Relaxed structures from a DFT study of a vacancy of O at the 180° domain wall on (110) in polar orthorhombic (Pca21) Hf0.5Zr0.5O2

They can include metastable forms and reference structures, such as a clean host or a free molecule. Learned potentials proposed many of the starting structures, and made any amorphous part.

The defect with the wall at one place (Hf36O143Zr36, charge +2), relaxed in r2SCAN+rVV10:
215
Lattice="10.1258 0 0 5.0629 7.2776 0 0.0004 -2.2373 32.5797" pbc="T T T"
O 2.18 1.997 0.033
O 7.247 1.997 0.043
Zr 7.639 3.924 0.743
Zr 12.697 3.923 0.741
Zr 2.387 0.14 0.856
Zr 7.45 0.138 0.858
O 4.545 2.886 1.038
O 9.614 2.888 1.033
O 6.281 5.613 1.028
O 11.343 5.61 1.023
O 8.822 5.654 1.115
O 13.883 5.651 1.119
O 3.722 0.569 2.464
O 8.786 0.569 2.464
O 6.959 3.26 2.528
O 12.024 3.258 2.527
O 1.183 0.598 2.631
O 6.245 0.597 2.632
Hf 5.008 6.08 2.765
Hf 10.071 6.081 2.763
Hf 5.031 2.3 2.919
Hf 10.094 2.3 2.917
O 4.405 4.242 3.407
O 9.466 4.243 3.403
O 6.903 5.749 3.756
O 11.966 5.748 3.754
Zr 2.492 0.447 4.335
Zr 7.555 0.447 4.335
Zr 7.568 3.959 4.457
Zr 12.632 3.959 4.457
O 3.772 2.114 4.638
O 8.835 2.115 4.637
O 6.291 2.229 4.716
O 11.353 2.229 4.715
O 9.414 6.655 4.669
O 14.476 6.655 4.67
O 3.775 4.308 6.128
O 8.838 4.308 6.127
O 1.813 -0.165 6.166
O 6.876 -0.165 6.166
O 6.29 4.428 6.2
O 11.353 4.428 6.2
Hf 5.041 2.589 6.384
Hf 10.104 2.589 6.384
Hf 5.027 6.094 6.514
Hf 10.09 6.094 6.513
O 4.391 0.78 7.039
O 9.454 0.78 7.039
O 6.935 2.286 7.385
O 11.998 2.286 7.385
Zr 7.565 4.239 7.927
Zr 12.628 4.239 7.928
Zr 2.481 0.466 8.076
Zr 7.544 0.466 8.076
O 8.798 5.944 8.204
O 13.861 5.944 8.205
O 4.461 3.241 8.306
O 9.524 3.241 8.306
O 6.247 5.967 8.388
O 11.31 5.967 8.387
O 1.226 0.89 9.725
O 6.288 0.89 9.723
O 3.777 0.942 9.816
O 8.84 0.942 9.817
O 7.095 3.599 9.797
O 12.159 3.597 9.798
Hf 9.985 6.412 9.98
Hf 15.047 6.412 9.982
Hf 5.126 2.618 10.11
Hf 10.19 2.619 10.11
O 4.755 4.54 10.756
O 9.82 4.541 10.756
O 7.932 6.139 10.887
O 12.993 6.138 10.885
Zr 2.482 0.79 11.538
Zr 7.545 0.79 11.538
Zr 7.734 4.275 11.654
Zr 12.796 4.275 11.657
O 0.506 -0.252 11.868
O 5.568 -0.254 11.867
O 3.844 2.47 11.866
O 8.908 2.472 11.867
O 6.368 2.51 11.957
O 11.43 2.509 11.96
O 6.407 4.709 13.3
O 11.471 4.706 13.306
O 3.157 0.122 13.369
O 8.226 0.122 13.36
O 8.947 4.741 13.478
O 14.009 4.737 13.477
Hf 5.121 2.949 13.564
Hf 10.183 2.953 13.565
Hf 5.09 -0.831 13.716
Hf 10.152 -0.834 13.718
O 5.719 1.108 14.25
O 10.776 1.111 14.261
O 3.239 2.614 14.618
O 8.301 2.622 14.616
Zr 7.631 4.595 15.143
Zr 2.553 0.829 15.25
Zr 7.632 0.832 15.248
Zr 12.706 4.586 15.152
O 1.286 -1.02 15.47
O 6.357 -1.025 15.459
O 5.778 3.518 15.5
O 10.854 3.511 15.508
O 3.82 -0.901 15.581
O 8.892 -0.907 15.568
O 6.388 1.196 16.938
O 11.438 1.165 16.992
O 8.34 4.025 17.003
O 13.389 3.982 17.017
O 3.855 1.254 17.071
O 8.938 1.282 17.065
Hf 10.172 -0.556 17.183
Hf 5.148 -0.531 17.152
Hf 5.11 2.955 17.323
Hf 10.168 2.994 17.331
O 5.809 4.901 17.84
O 10.875 4.924 17.865
O 8.381 -0.877 18.302
O 3.468 -0.857 18.506
Zr 2.552 1.134 18.747
Zr 7.686 1.106 18.764
Zr 7.623 4.599 18.918
Zr 12.711 4.63 18.926
O 5.875 0.049 19.057
O 10.893 -0.032 19.148
O 6.366 2.751 19.087
O 11.425 2.805 19.113
O 3.849 2.858 19.201
O 8.913 2.899 19.185
Hf 4.846 -0.526 20.634
O 3.124 0.546 20.645
O 8.366 0.523 20.612
O 6.348 4.884 20.622
O 8.859 4.98 20.734
O 13.997 4.975 20.741
O 11.411 5.072 20.696
Hf 5.149 3.16 20.834
Hf 10.191 3.23 20.845
Hf 10.138 -0.534 20.939
O 5.791 1.19 21.454
O 10.812 1.395 21.501
O 8.395 2.908 21.93
O 3.34 2.84 21.961
Zr 12.744 4.697 22.443
Zr 7.619 1.202 22.519
Zr 7.625 4.854 22.459
Zr 2.538 1.06 22.622
O 1.244 -0.77 22.699
O 8.644 -0.65 22.833
O 4.002 -0.626 22.756
O 5.905 3.574 22.786
O 10.918 3.734 22.769
O 6.298 1.157 24.172
O 11.35 1.389 24.236
O 8.838 1.554 24.337
O 13.445 4.248 24.268
O 8.382 4.331 24.255
O 3.752 1.528 24.404
Hf 10.081 -0.323 24.506
Hf 5.062 3.164 24.619
Hf 10.13 3.201 24.611
Hf 4.917 -0.337 24.656
O 10.949 5.209 24.912
O 5.761 5.136 25.044
O 3.129 -0.614 25.574
O 8.315 -0.631 25.568
Zr 7.59 1.292 26.091
Zr 2.466 1.359 26.155
Zr 7.556 4.81 26.233
Zr 12.681 4.855 26.229
O 6.318 2.979 26.271
O 11.362 3.07 26.298
O 10.758 0.262 26.406
O 8.862 3.131 26.429
O 5.722 0.249 26.468
O 3.797 3.134 26.465
O 6.284 5.167 27.846
O 11.36 5.191 27.84
O 3.225 0.744 27.921
O 8.284 0.749 27.911
O 8.839 5.328 27.939
O 13.909 5.326 27.963
Hf 10.091 3.483 28.148
Hf 5.021 3.461 28.169
Hf 5.054 -0.305 28.317
Hf 10.112 -0.294 28.278
O 10.801 1.682 28.718
O 5.713 1.674 28.773
O 8.215 3.178 29.111
O 13.28 3.175 29.127
Zr 7.575 5.122 29.706
Zr 12.645 5.125 29.708
O 1.298 -0.434 29.927
Zr 2.555 1.352 29.866
Zr 7.617 1.359 29.861
O 6.368 -0.438 29.952
O 5.628 4.137 30.049
O 10.687 4.138 30.038
O 3.85 -0.417 30.144
O 8.917 -0.404 30.129
O 3.828 1.793 31.464
O 8.89 1.797 31.459
O 8.071 4.493 31.536
O 13.136 4.495 31.54
O 6.337 1.842 31.566
O 11.396 1.842 31.554
Hf 5.187 0.037 31.768
Hf 10.246 0.035 31.759
Hf 4.988 3.512 31.893
Hf 10.05 3.515 31.886
O 0.288 -1.837 32.488
O 5.352 -1.839 32.488

The defect with the wall at one place (Hf36O143Zr36, charge +2), relaxed in r2SCAN+rVV10:
215
Lattice="10.1258 0 0 5.0629 7.2776 0 0.0004 -2.2373 32.5797" pbc="T T T"
O 2.262 2.02 0.042
O 7.326 2.019 0.04
Zr 7.71 3.95 0.696
Zr 12.774 3.948 0.7
Zr 2.462 0.158 0.812
Zr 7.528 0.158 0.815
O 4.63 2.914 1.026
O 9.692 2.908 1.024
O 6.351 5.633 1.022
O 11.416 5.633 1.021
O 8.891 5.67 1.112
O 13.955 5.667 1.118
O 3.797 0.595 2.451
O 8.861 0.585 2.458
O 7.044 3.287 2.519
O 12.111 3.285 2.532
O 1.255 0.624 2.634
O 6.32 0.621 2.636
Hf 5.081 6.112 2.726
Hf 10.144 6.112 2.717
Hf 5.118 2.333 2.879
Hf 10.182 2.336 2.875
O 4.488 4.273 3.424
O 9.544 4.272 3.403
O 6.96 5.779 3.776
O 12.014 5.769 3.784
Zr 2.575 0.483 4.295
Zr 7.635 0.478 4.304
Zr 7.654 4 4.413
Zr 12.725 3.996 4.429
O 3.865 2.141 4.632
O 8.925 2.133 4.614
O 9.474 6.668 4.65
O 6.382 2.279 4.721
O 11.452 2.272 4.739
O 14.536 6.659 4.669
O 1.881 -0.08 6.149
O 6.954 -0.129 6.147
O 8.906 4.321 6.108
O 3.829 4.323 6.177
Hf 5.119 2.631 6.343
Hf 10.147 2.616 6.328
O 11.437 4.409 6.267
O 6.349 4.47 6.269
Hf 10.192 6.102 6.448
Hf 5.104 6.157 6.498
O 4.44 0.794 6.977
O 9.475 0.806 7.002
O 6.929 2.302 7.424
O 11.882 2.303 7.628
Zr 2.658 0.539 8.024
Zr 7.624 4.278 7.95
Zr 12.707 4.261 7.982
Zr 7.645 0.512 8.06
O 8.944 5.928 8.172
O 4.356 3.106 8.322
O 9.425 3.178 8.263
O 14.013 5.934 8.263
O 11.459 6.033 8.331
O 6.415 6.166 8.38
O 3.858 0.779 9.764
O 8.937 0.85 9.759
O 6.37 0.971 9.838
O 6.96 3.633 9.775
Hf 10.173 6.37 9.931
Hf 10.178 2.696 10.007
O 11.999 3.709 9.997
Hf 5.179 6.483 10.005
Hf 5.102 2.603 10.114
O 1.294 1.029 10.239
O 4.576 4.59 10.56
O 9.433 4.578 10.566
O 11.973 6.178 10.99
O 6.965 6.04 11.099
Zr 7.648 0.794 11.582
Zr 2.757 0.641 11.695
Zr 7.651 4.268 11.704
Zr 12.994 4.634 11.681
O 3.708 2.52 11.837
O 9.266 -0.589 11.947
O 4.468 -0.43 11.911
O 9.172 2.404 11.87
O 6.381 2.533 11.981
O 6.902 0.136 13.391
O 1.695 0.292 13.359
O 8.897 4.574 13.41
O 11.439 4.609 13.36
O 3.886 4.565 13.477
O 6.363 4.724 13.506
Hf 5.103 2.845 13.673
Hf 10.129 -0.897 13.818
Hf 10.106 2.875 13.792
Hf 10.19 6.319 13.781
O 4.316 1.018 14.117
O 9.391 1.036 14.235
O 11.958 2.548 14.65
O 6.916 2.545 14.689
Zr 7.584 4.526 15.255
Zr 12.688 4.475 15.255
Zr 2.553 0.746 15.379
Zr 7.593 0.726 15.372
O 8.881 6.2 15.467
O 13.945 6.181 15.515
O 6.332 -1.028 15.565
O 1.279 -0.95 15.579
O 4.377 3.358 15.58
O 9.439 3.422 15.59
O 3.828 1.062 17
O 8.889 1.087 17.008
O 6.333 1.195 17.085
O 11.408 1.214 17.09
O 6.889 3.913 17.057
O 11.971 3.891 17.052
Hf 5.09 -0.651 17.302
Hf 10.15 -0.637 17.312
Hf 5.07 2.86 17.442
Hf 10.133 2.853 17.469
O 4.415 4.832 17.906
O 9.473 4.826 17.899
O 1.913 -0.942 18.261
O 6.977 -0.948 18.252
Zr 2.549 1.001 18.855
Zr 7.602 1.005 18.852
Zr 7.57 4.515 19.01
Zr 12.641 4.515 19.007
O 3.761 2.719 19.089
O 8.821 2.722 19.101
O 4.505 0.008 19.186
O 9.564 0.018 19.191
O 6.276 2.742 19.279
O 11.335 2.745 19.28
O 6.307 4.949 20.609
O 11.371 4.949 20.607
O 2.064 0.374 20.687
O 7.128 0.372 20.686
O 8.859 5 20.709
O 13.923 5 20.707
Hf 4.947 3.193 20.912
Hf 10.009 3.195 20.919
Hf 5.15 -0.61 21.04
Hf 10.212 -0.608 21.04
O 4.785 1.316 21.629
O 9.849 1.317 21.634
O 7.96 2.916 21.774
O 13.022 2.916 21.769
Zr 7.565 4.841 22.478
Zr 12.63 4.841 22.476
Zr 2.695 1.056 22.589
Zr 7.758 1.055 22.589
O 1.32 -0.705 22.843
O 3.863 -0.748 22.757
O 6.384 -0.706 22.843
O 8.926 -0.749 22.756
O 5.594 3.803 22.762
O 10.659 3.805 22.765
O 6.428 1.487 24.195
O 11.491 1.488 24.195
O 8.256 4.179 24.258
O 13.318 4.178 24.257
O 3.906 1.516 24.362
O 8.968 1.516 24.362
Hf 5.143 -0.279 24.499
Hf 10.206 -0.279 24.499
Hf 5.123 3.218 24.651
Hf 10.186 3.218 24.652
O 5.754 5.16 25.132
O 10.816 5.16 25.134
O 3.253 -0.611 25.487
O 8.316 -0.611 25.486
Zr 2.603 1.364 26.072
Zr 7.665 1.364 26.072
Zr 7.656 4.877 26.192
Zr 12.719 4.877 26.192
O 5.809 0.295 26.4
O 10.872 0.295 26.4
O 6.389 3.034 26.368
O 11.452 3.034 26.369
O 3.871 3.149 26.447
O 8.934 3.149 26.448
O 3.294 0.755 27.898
O 8.357 0.755 27.898
O 6.392 5.228 27.86
O 11.456 5.228 27.861
O 8.941 5.349 27.933
O 14.004 5.348 27.933
Hf 5.127 3.508 28.119
Hf 10.191 3.508 28.119
Hf 5.144 -0.265 28.251
Hf 10.207 -0.265 28.251
O 5.783 1.699 28.771
O 10.845 1.699 28.772
O 8.301 3.205 29.117
O 13.364 3.205 29.118
Zr 7.672 5.158 29.664
Zr 12.736 5.158 29.665
Zr 2.635 1.385 29.815
Zr 7.698 1.385 29.814
O 1.38 -0.413 29.939
O 6.443 -0.413 29.939
O 5.716 4.159 30.038
O 10.78 4.16 30.038
O 3.932 -0.389 30.122
O 8.995 -0.39 30.121
O 3.898 1.812 31.458
O 8.962 1.812 31.456
O 8.154 4.518 31.53
O 13.217 4.517 31.532
O 6.41 1.863 31.552
O 11.473 1.862 31.553
Hf 5.263 0.056 31.72
Hf 10.326 0.056 31.717
Hf 5.062 3.539 31.85
Hf 10.127 3.539 31.848
O 0.369 -1.815 32.489
O 5.433 -1.815 32.49

The defect with the wall at one place (Hf36O143Zr36, charge +2), relaxed in r2SCAN+rVV10:
215
Lattice="10.1258 0 0 5.0629 7.2776 0 0.0004 -2.2373 32.5797" pbc="T T T"
O 2.201 2.012 0.042
O 7.264 2.013 0.042
Zr 7.651 3.94 0.716
Zr 12.715 3.941 0.716
Zr 2.401 0.152 0.83
Zr 7.463 0.152 0.831
O 4.566 2.902 1.032
O 9.628 2.903 1.031
O 6.292 5.625 1.024
O 11.354 5.625 1.025
O 8.832 5.664 1.119
O 13.895 5.664 1.118
O 3.732 0.583 2.464
O 8.795 0.583 2.462
O 6.98 3.272 2.527
O 12.043 3.273 2.526
O 1.191 0.612 2.629
O 6.254 0.612 2.631
Hf 5.021 6.097 2.736
Hf 10.084 6.097 2.739
Hf 5.047 2.318 2.895
Hf 10.109 2.318 2.895
O 4.424 4.26 3.413
O 9.487 4.26 3.414
O 6.912 5.766 3.759
O 11.976 5.766 3.759
Zr 2.505 0.465 4.307
Zr 7.567 0.465 4.309
Zr 7.584 3.976 4.431
Zr 12.646 3.976 4.429
O 3.79 2.127 4.635
O 8.852 2.127 4.635
O 6.308 2.241 4.72
O 11.371 2.243 4.714
O 9.421 6.667 4.667
O 14.485 6.669 4.662
O 3.78 4.319 6.129
O 8.844 4.317 6.132
O 1.825 -0.152 6.159
O 6.886 -0.153 6.161
O 6.297 4.436 6.197
O 11.357 4.442 6.198
Hf 5.046 2.607 6.356
Hf 10.113 2.601 6.356
Hf 5.038 6.106 6.479
Hf 10.099 6.109 6.488
O 4.411 0.796 7.045
O 9.464 0.792 7.039
O 6.931 2.302 7.401
O 12.013 2.303 7.377
Zr 7.578 4.248 7.913
Zr 12.628 4.248 7.908
Zr 2.499 0.481 8.041
Zr 7.547 0.482 8.046
O 8.813 5.953 8.205
O 13.868 5.953 8.188
O 9.535 3.246 8.304
O 4.461 3.255 8.313
O 6.267 5.966 8.374
O 11.325 5.982 8.394
O 1.244 0.905 9.691
O 6.296 0.903 9.741
O 3.797 0.941 9.813
O 8.841 0.945 9.792
O 7.119 3.6 9.812
O 12.15 3.607 9.8
Hf 15.055 6.418 9.91
Hf 9.993 6.414 9.959
Hf 10.19 2.611 10.089
Hf 5.144 2.65 10.09
O 9.801 4.537 10.761
O 4.787 4.571 10.772
O 7.916 6.141 10.902
O 13.002 6.143 10.904
Zr 2.513 0.802 11.513
Zr 7.542 0.802 11.504
Zr 12.785 4.27 11.645
Zr 7.764 4.289 11.662
O 0.456 -0.173 11.784
O 3.865 2.481 11.844
O 5.567 -0.27 11.869
O 8.928 2.444 11.873
O 11.45 2.484 11.972
O 6.401 2.561 12.005
O 11.457 4.665 13.308
O 3.194 0.147 13.354
O 8.145 0.1 13.369
O 6.411 4.857 13.418
Hf 10.009 -0.813 13.527
O 8.973 4.648 13.502
O 13.981 4.695 13.461
Hf 10.228 2.898 13.569
Hf 5.135 2.955 13.568
Hf 5.054 -0.827 13.704
O 10.848 0.919 14.263
O 5.696 1.089 14.268
O 3.298 2.618 14.616
O 8.374 2.517 14.656
Zr 7.697 4.387 15.181
Zr 12.698 4.576 15.171
Zr 7.591 0.752 15.345
Zr 2.585 0.908 15.261
O 9.059 -0.927 15.534
O 10.943 3.336 15.503
O 5.846 3.466 15.478
O 11.38 6.21 15.466
O 3.608 -0.956 15.574
O 11.377 0.892 16.913
O 6.299 1.113 16.965
O 8.378 3.94 17.002
O 13.43 4.021 16.974
O 8.826 1.238 17.138
O 3.794 1.264 17.067
Hf 5.037 -0.613 17.243
Hf 5.074 2.924 17.34
Hf 9.997 -0.609 17.413
Hf 10.138 2.878 17.353
O 5.891 4.923 17.638
O 10.822 4.842 17.797
O 3.264 -0.924 18.3
O 8.212 -0.909 18.322
Zr 2.544 1.012 18.824
Zr 7.536 1.078 18.887
O 11.393 2.689 19.011
O 6.309 2.79 19.026
Zr 12.624 4.526 18.971
Zr 7.626 4.573 18.97
O 5.711 -0.031 19.134
O 10.81 -0.047 19.207
O 3.814 2.859 19.161
O 8.872 2.858 19.202
O 3.237 0.478 20.626
O 8.306 0.472 20.636
O 6.302 4.902 20.578
O 11.354 4.876 20.584
O 8.85 5.03 20.733
O 13.906 5.03 20.716
Hf 5.048 3.193 20.883
Hf 10.105 3.168 20.901
Hf 5.053 -0.578 21.009
Hf 10.12 -0.589 21.055
O 5.784 1.383 21.413
O 10.817 1.374 21.476
O 3.221 2.874 21.89
O 8.284 2.875 21.906
Zr 7.591 4.837 22.477
Zr 12.645 4.834 22.475
Zr 2.534 1.087 22.602
Zr 7.598 1.08 22.602
O 1.266 -0.755 22.722
O 6.323 -0.749 22.69
O 3.812 -0.621 22.818
O 8.869 -0.635 22.836
O 5.742 3.758 22.778
O 10.807 3.758 22.789
O 6.315 1.417 24.231
O 11.382 1.42 24.244
O 3.802 1.548 24.349
O 8.304 4.261 24.26
O 13.363 4.254 24.257
O 8.864 1.546 24.353
Hf 5.061 -0.298 24.515
Hf 10.128 -0.295 24.528
Hf 5.072 3.215 24.643
Hf 10.136 3.213 24.65
O 5.755 5.168 25.1
O 10.824 5.172 25.094
O 3.222 -0.602 25.526
O 8.286 -0.602 25.532
Zr 2.543 1.357 26.1
Zr 7.602 1.355 26.101
Zr 7.608 4.875 26.218
Zr 12.671 4.875 26.216
O 6.334 3.039 26.342
O 11.397 3.04 26.348
O 5.749 0.284 26.423
O 10.816 0.282 26.429
O 3.818 3.153 26.45
O 8.88 3.154 26.452
O 3.243 0.759 27.913
O 8.306 0.76 27.913
O 6.332 5.215 27.864
O 11.395 5.216 27.863
O 8.881 5.347 27.946
O 13.944 5.346 27.947
Hf 5.066 3.5 28.138
Hf 10.129 3.5 28.139
Hf 5.085 -0.271 28.271
Hf 10.148 -0.272 28.274
O 5.736 1.699 28.769
O 10.797 1.698 28.772
O 8.245 3.2 29.123
O 13.307 3.2 29.122
Zr 7.612 5.151 29.686
Zr 12.674 5.151 29.686
Zr 2.577 1.38 29.837
Zr 7.64 1.38 29.838
O 1.324 -0.417 29.944
O 6.386 -0.416 29.943
O 5.656 4.155 30.045
O 10.719 4.157 30.045
O 3.874 -0.393 30.133
O 8.936 -0.393 30.134
O 3.842 1.809 31.464
O 8.905 1.809 31.464
O 8.093 4.51 31.538
O 13.156 4.51 31.538
O 6.352 1.857 31.559
O 11.415 1.857 31.559
Hf 5.204 0.051 31.738
Hf 10.267 0.051 31.739
Hf 5.004 3.532 31.865
Hf 10.067 3.532 31.866
O 0.309 -1.822 32.492
O 5.371 -1.821 32.493

The defect with the wall at one place (Hf36O143Zr36, charge +2), relaxed in r2SCAN+rVV10:
215
Lattice="10.1258 0 0 5.0629 7.2776 0 0.0004 -2.2373 32.5797" pbc="T T T"
O 2.194 2.012 0.046
O 7.257 2.012 0.046
Zr 7.644 3.938 0.723
Zr 12.707 3.938 0.722
Zr 7.454 0.15 0.833
Zr 2.392 0.15 0.834
O 4.558 2.899 1.034
O 9.621 2.9 1.034
O 6.283 5.623 1.028
O 11.345 5.623 1.028
O 8.824 5.663 1.119
O 13.886 5.662 1.118
O 3.72 0.581 2.465
O 8.783 0.581 2.462
O 6.965 3.271 2.532
O 12.028 3.27 2.532
O 1.178 0.609 2.638
O 6.241 0.611 2.637
Hf 5.005 6.096 2.74
Hf 10.068 6.096 2.744
Hf 5.032 2.318 2.899
Hf 10.096 2.317 2.899
O 4.4 4.257 3.415
O 9.464 4.257 3.416
O 6.884 5.759 3.773
O 11.95 5.759 3.768
Zr 2.488 0.463 4.317
Zr 7.55 0.464 4.314
Zr 7.566 3.977 4.44
Zr 12.628 3.977 4.439
O 3.771 2.125 4.638
O 8.833 2.126 4.636
O 6.287 2.253 4.73
O 11.35 2.251 4.73
O 9.396 6.657 4.667
O 14.459 6.657 4.662
O 6.856 -0.141 6.146
O 3.754 4.312 6.144
O 8.817 4.313 6.146
O 1.801 -0.14 6.154
O 6.271 4.43 6.244
O 11.334 4.431 6.24
Hf 5.013 2.603 6.363
Hf 10.076 2.599 6.364
Hf 5.019 6.112 6.484
Hf 10.076 6.108 6.497
O 4.352 0.782 7.026
O 9.408 0.781 7.012
O 6.848 2.295 7.449
O 11.912 2.289 7.444
Zr 12.597 4.247 7.946
Zr 7.538 0.492 8.05
Zr 7.547 4.249 7.951
Zr 2.493 0.495 8.063
O 8.832 5.921 8.246
O 13.891 5.921 8.226
O 4.31 3.157 8.324
O 9.39 3.169 8.325
O 6.293 6.04 8.351
O 11.345 6.037 8.352
O 8.797 0.831 9.741
O 3.732 0.799 9.796
O 6.244 0.955 9.849
O 11.899 3.647 9.814
O 6.851 3.672 9.827
O 1.204 0.938 9.861
Hf 5.005 6.394 9.939
Hf 10.084 6.386 9.992
Hf 5.007 2.637 10.122
Hf 10.068 2.609 10.125
O 4.351 4.603 10.666
O 9.413 4.588 10.689
O 11.944 6.091 11.043
O 6.834 6.096 11.122
Zr 7.52 0.773 11.542
Zr 2.488 0.741 11.576
Zr 7.544 4.276 11.717
Zr 12.583 4.262 11.689
O 3.734 2.458 11.824
O 8.791 2.458 11.84
O 9.437 -0.224 11.865
O 4.394 -0.281 11.975
O 11.318 2.448 12.049
O 6.257 2.517 12.042
O 7.101 0.106 13.443
O 6.288 4.72 13.444
O 11.342 4.67 13.369
O 13.896 4.752 13.412
O 8.836 4.682 13.506
Hf 10.13 -0.835 13.56
O 1.955 0.067 13.578
Hf 4.931 2.943 13.588
Hf 9.998 2.91 13.605
Hf 5.099 -0.901 13.753
O 9.751 1.013 14.32
O 4.778 1.043 14.376
O 2.952 2.694 14.462
O 7.97 2.623 14.578
Zr 7.529 4.428 15.229
Zr 12.649 4.584 15.184
Zr 7.763 0.722 15.31
Zr 2.774 0.906 15.28
O 9.092 -1.055 15.488
O 3.697 -1.016 15.509
O 10.752 3.383 15.498
O 5.601 3.472 15.476
O 6.374 -1.02 15.59
O 11.469 0.818 16.783
O 6.397 1.185 16.916
O 8.324 3.889 17.004
O 13.357 3.933 16.976
O 3.875 1.241 17.119
O 8.931 1.219 17.147
Hf 5.114 -0.578 17.243
Hf 10.057 -0.611 17.381
Hf 5.098 2.918 17.369
Hf 10.131 2.927 17.354
O 5.948 4.916 17.571
O 10.804 4.852 17.844
O 3.304 -0.931 18.277
O 8.26 -0.927 18.284
Zr 2.574 1.002 18.826
Zr 7.593 1.093 18.858
O 11.419 2.668 18.991
Zr 12.643 4.524 18.96
Zr 7.661 4.582 18.968
O 5.778 -0.011 19.125
O 6.343 2.794 19.054
O 10.85 -0.061 19.171
O 3.839 2.868 19.175
O 8.896 2.868 19.209
O 3.273 0.476 20.612
O 8.337 0.478 20.617
O 6.325 4.914 20.568
O 11.38 4.87 20.583
O 8.879 5.034 20.734
O 13.93 5.031 20.713
Hf 5.079 3.196 20.884
Hf 10.133 3.166 20.9
Hf 5.09 -0.577 21
Hf 10.144 -0.588 21.044
O 5.799 1.381 21.426
O 10.853 1.369 21.453
O 3.247 2.872 21.892
O 8.311 2.875 21.906
Zr 7.617 4.841 22.474
Zr 12.671 4.831 22.47
Zr 2.559 1.088 22.601
Zr 7.618 1.081 22.596
O 1.29 -0.754 22.714
O 6.349 -0.754 22.683
O 3.839 -0.616 22.809
O 8.895 -0.63 22.823
O 5.771 3.762 22.777
O 10.833 3.75 22.788
O 6.335 1.414 24.228
O 11.401 1.417 24.237
O 3.821 1.549 24.349
O 8.326 4.266 24.257
O 13.386 4.258 24.255
O 8.882 1.547 24.35
Hf 5.08 -0.298 24.514
Hf 10.146 -0.295 24.524
Hf 5.09 3.216 24.641
Hf 10.153 3.213 24.648
O 5.773 5.17 25.097
O 10.842 5.172 25.09
O 3.239 -0.602 25.523
O 8.302 -0.602 25.528
Zr 2.558 1.357 26.099
Zr 7.616 1.355 26.098
Zr 7.62 4.876 26.217
Zr 12.684 4.875 26.216
O 6.348 3.039 26.339
O 11.411 3.04 26.345
O 5.762 0.284 26.422
O 10.829 0.283 26.427
O 3.831 3.154 26.448
O 8.892 3.154 26.45
O 3.251 0.76 27.913
O 8.314 0.761 27.913
O 6.34 5.214 27.863
O 11.402 5.215 27.861
O 8.888 5.347 27.946
O 13.951 5.347 27.947
Hf 5.073 3.501 28.139
Hf 10.136 3.501 28.14
Hf 5.092 -0.27 28.27
Hf 10.154 -0.271 28.273
O 5.742 1.699 28.768
O 10.803 1.699 28.771
O 8.25 3.2 29.124
O 13.313 3.2 29.123
Zr 7.616 5.151 29.687
Zr 12.678 5.151 29.686
Zr 2.579 1.38 29.839
Zr 7.642 1.38 29.839
O 1.326 -0.417 29.945
O 6.389 -0.416 29.944
O 5.658 4.156 30.046
O 10.721 4.156 30.047
O 3.876 -0.393 30.133
O 8.939 -0.393 30.134
O 3.839 1.808 31.467
O 8.901 1.808 31.468
O 8.091 4.512 31.54
O 13.154 4.512 31.54
O 6.35 1.857 31.561
O 11.413 1.857 31.561
Hf 5.202 0.051 31.741
Hf 10.265 0.051 31.741
Hf 5 3.531 31.866
Hf 10.062 3.531 31.867
O 0.306 -1.823 32.494
O 5.369 -1.823 32.493
